Relaxed crystal structures

SrPd2Al (Pmmn), relaxed in r2SCAN:
{"group": "Pmmn", "origin": 2, "cell": {"a": 4.297, "b": 6.898, "c": 5.953}, "sites": [["Sr", "2a", 0.25, 0.25, 0.1407], ["Pd", "4e", 0.25, 0.0528, 0.6351], ["Al", "2b", 0.25, 0.75, 0.38]]}

SrPd2Al (Pnma), relaxed in r2SCAN:
{"group": "Pnma", "cell": {"a": 7.576, "b": 6.992, "c": 6.122}, "sites": [["Sr", "4c", 0.0208, 0.25, 0.643], ["Pd", "8d", 0.1672, 0.0551, 0.0947], ["Al", "4c", 0.376, 0.25, 0.3538]]}

SrAuAl4Ge2 (R-3m), relaxed in r2SCAN:
{"group": "R-3m", "cell": {"a": 4.213, "c": 33.047}, "sites": [["Sr", "3a", 0, 0, 0], ["Au", "3b", 0, 0, 0.5], ["Al", "6c", 0, 0, 0.1931], ["Al", "6c", 0, 0, 0.4209], ["Ge", "6c", 0, 0, 0.2713]]}

SrLaAl4 (F-43m), relaxed in r2SCAN:
{"group": "F-43m", "cell": {"a": 8.176}, "sites": [["Sr", "4a", 0, 0, 0], ["La", "4c", 0.25, 0.25, 0.25], ["Al", "16e", 0.6246, 0.6246, 0.6246]]}

SrLaAl4 (R-3m), relaxed in r2SCAN:
{"group": "R-3m", "cell": {"a": 5.791, "c": 28.279}, "sites": [["Sr", "6c", 0, 0, 0.1869], ["La", "6c", 0, 0, 0.3117], ["Al", "3a", 0, 0, 0], ["Al", "3b", 0, 0, 0.5], ["Al", "18h", 0.4987, 0.5013, 0.2517]]}

SrIrAl4Si2 (P4/mmm), relaxed in r2SCAN:
{"group": "P4/mmm", "cell": {"a": 4.21, "c": 8.331}, "sites": [["Sr", "1a", 0, 0, 0], ["Ir", "1b", 0, 0, 0.5], ["Al", "4i", 0, 0.5, 0.3342], ["Si", "2h", 0.5, 0.5, 0.1442]]}

SrAuAl4Ge2 (P4/mmm), relaxed in r2SCAN:
{"group": "P4/mmm", "cell": {"a": 4.097, "c": 9.978}, "sites": [["Sr", "1a", 0, 0, 0], ["Au", "1b", 0, 0, 0.5], ["Al", "4i", 0, 0.5, 0.3431], ["Ge", "2h", 0.5, 0.5, 0.1824]]}

SrIrAl4Ge2 (P4/mmm), no spin, relaxed in r2SCAN:
{"group": "P4/mmm", "cell": {"a": 4.231, "c": 8.508}, "sites": [["Sr", "1a", 0, 0, 0], ["Ir", "1b", 0, 0, 0.5], ["Al", "4i", 0, 0.5, 0.3389], ["Ge", "2h", 0.5, 0.5, 0.1497]]}
